Relaxed crystal structures

MgZr3C2N2 (R-3m), relaxed in r2SCAN:
{"group": "R-3m", "cell": {"a": 3.276, "c": 31.802}, "sites": [["Mg", "3a", 0, 0, 0], ["Zr", "3b", 0, 0, 0.5], ["Zr", "6c", 0, 0, 0.2537], ["C", "6c", 0, 0, 0.1234], ["N", "6c", 0, 0, 0.3752]]}

MgZr3C2N2 (P4/mmm), relaxed in r2SCAN:
{"group": "P4/mmm", "cell": {"a": 4.609, "c": 4.616}, "sites": [["Mg", "1a", 0, 0, 0], ["Zr", "1c", 0.5, 0.5, 0], ["Zr", "2e", 0, 0.5, 0.5], ["C", "1d", 0.5, 0.5, 0.5], ["C", "1b", 0, 0, 0.5], ["N", "2f", 0, 0.5, 0]]}

MgZr4C2N3 (Immm), relaxed in r2SCAN:
{"group": "Immm", "cell": {"a": 3.263, "b": 16.308, "c": 4.595}, "sites": [["Mg", "2a", 0, 0, 0], ["Zr", "4g", 0, 0.1985, 0], ["Zr", "4g", 0, 0.4022, 0], ["N", "2c", 0.5, 0.5, 0], ["C", "4h", 0, 0.1979, 0.5], ["N", "4h", 0, 0.4009, 0.5]]}

MgScZr3CN4 (Imm2), relaxed in r2SCAN:
{"group": "Imm2", "cell": {"a": 3.231, "b": 4.559, "c": 16.145}, "sites": [["Mg", "2a", 0, 0, 0], ["Zr", "2a", 0, 0, 0.1939], ["Zr", "2a", 0, 0, 0.4006], ["Sc", "2a", 0, 0, 0.5935], ["Zr", "2a", 0, 0, 0.7986], ["N", "2b", 0, 0.5, 0.9982], ["N", "2b", 0, 0.5, 0.1951], ["N", "2b", 0, 0.5, 0.3959], ["N", "2b", 0, 0.5, 0.5984], ["C", "2b", 0, 0.5, 0.7978]]}

Mg2Sc2Zr6C3N7 (Cmmm), relaxed in r2SCAN:
{"group": "Cmmm", "cell": {"a": 4.585, "b": 22.799, "c": 4.59}, "sites": [["Mg", "4i", 0, 0.0981, 0], ["Sc", "4j", 0, 0.401, 0.5], ["Zr", "2b", 0.5, 0, 0], ["Zr", "2d", 0, 0, 0.5], ["Zr", "4i", 0, 0.3045, 0], ["Zr", "4j", 0, 0.1966, 0.5], ["C", "2c", 0.5, 0, 0.5], ["C", "4j", 0, 0.3007, 0.5], ["N", "2a", 0, 0, 0], ["N", "4i", 0, 0.3999, 0], ["N", "4j", 0, 0.0992, 0.5], ["N", "4i", 0, 0.2, 0]]}

Mg2Sc2Zr6C3N7 (Cmmm), relaxed in LDA:
{"group": "Cmmm", "cell": {"a": 4.518, "b": 22.62, "c": 4.501}, "sites": [["Mg", "4i", 0, 0.1016, 0], ["Sc", "4i", 0, 0.3, 0], ["Zr", "2b", 0.5, 0, 0], ["Zr", "2d", 0, 0, 0.5], ["Zr", "4j", 0, 0.3995, 0.5], ["Zr", "4j", 0, 0.1989, 0.5], ["C", "2c", 0.5, 0, 0.5], ["C", "4j", 0, 0.3003, 0.5], ["N", "2a", 0, 0, 0], ["N", "4i", 0, 0.4007, 0], ["N", "4j", 0, 0.0992, 0.5], ["N", "4i", 0, 0.2002, 0]]}

Mg2Sc2Zr6C3N7 (Pmmm), relaxed in r2SCAN:
{"group": "Pmmm", "cell": {"a": 3.244, "b": 16.198, "c": 4.571}, "sites": [["Zr", "1a", 0, 0, 0], ["Sc", "2p", 0.5, 0.1014, 0.5], ["Mg", "2m", 0, 0.1956, 0], ["Zr", "2p", 0.5, 0.2943, 0.5], ["Zr", "2m", 0, 0.3962, 0], ["Zr", "1h", 0.5, 0.5, 0.5], ["N", "1c", 0, 0, 0.5], ["N", "2o", 0.5, 0.0936, 0], ["N", "2n", 0, 0.195, 0.5], ["N", "2o", 0.5, 0.2963, 0], ["C", "2n", 0, 0.3939, 0.5], ["C", "1f", 0.5, 0.5, 0]]}

Mg2Sc2Zr6C3N7 (P-3m1), relaxed in r2SCAN:
{"group": "P-3m1", "cell": {"a": 3.279, "c": 26.882}, "sites": [["C", "1a", 0, 0, 0], ["Zr", "2d", "1/3", "2/3", 0.05], ["C", "2d", "1/3", "2/3", 0.8969], ["Zr", "2c", 0, 0, 0.1503], ["N", "2d", "1/3", "2/3", 0.202], ["Sc", "2d", "1/3", "2/3", 0.7505], ["N", "2c", 0, 0, 0.2967], ["Zr", "2d", "1/3", "2/3", 0.3506], ["N", "2d", "1/3", "2/3", 0.6146], ["Mg", "2d", "1/3", "2/3", 0.5371], ["N", "1b", 0, 0, 0.5]]}
